Relaxed crystal structures

CaFeIO6 (P312), relaxed in r2SCAN:
{"group": "P312", "cell": {"a": 5.162, "c": 4.999}, "sites": [["Ca", "1a", 0, 0, 0], ["Fe", "1d", "1/3", "2/3", 0.5], ["I", "1f", "2/3", "1/3", 0.5], ["O", "6l", 0.3795, 0.0199, 0.7125]]}

CaFe2O5 (C2/c), relaxed in r2SCAN:
{"group": "C2/c", "cell": {"a": 6.463, "b": 8.876, "c": 6.923, "beta": 112.62}, "sites": [["Ca", "4e", 0, 0.17, 0.25], ["Fe", "4b", 0.5, 0, 0.5], ["Fe", "4e", 0, 0.1842, 0.75], ["O", "4e", 0.5, 0.0662, 0.75], ["O", "8f", 0.1977, 0.0541, 0.9264], ["O", "8f", 0.4004, 0.1942, 0.405]]}
